Relaxed point defects in MnAl2O4 (Fd-3m)

Each is one defect in a periodic cell, named by the atoms that it adds and removes. Nearby atoms may have rearranged, and its site needn't be the most stable one. Unless it was free, the lattice is the bulk crystal's, which may come from another functional.

One interstitial H atom (Al8HMn4O16, net moment 1 μB), relaxed in r2SCAN+U with the lattice free:
29
Lattice="4.1158 -4.1158 0 4.1004 4.1004 -0.0137 -0.0138 -0.0137 8.2131" pbc="T T T"
Al 4.049 -0.03 -0.004
O 5.935 0.095 0.111
O 4.174 1.856 0.111
Mn 5.123 -3.071 1.04
O 4.202 0.123 1.929
O 5.981 1.902 1.891
Al 6.12 -0.015 2.05
Al 4.064 2.04 2.05
O 6.273 -1.922 2.193
O 8.049 -0.146 2.201
Mn 3.04 -1.039 3.092
O 6.262 -0.143 3.965
O 3.936 2.183 3.965
Al 6.142 -2.053 4.123
Al 8.183 -0.011 4.086
O 4.228 -2.187 4.254
O 1.893 0.149 4.254
Mn 5.08 1.001 5.124
O 4.2 -3.995 5.981
O 6.02 -2.175 6.07
Al 4.074 -2.061 6.165
Al 2.018 -0.005 6.165
O 2.142 -1.937 6.296
O 3.919 -0.16 6.283
Mn 7.207 -0.988 7.24
O 3.916 -1.933 8.078
O 2.146 -0.163 8.078
H 8.067 -0.128 8.113
Al 6.098 2.019 8.19
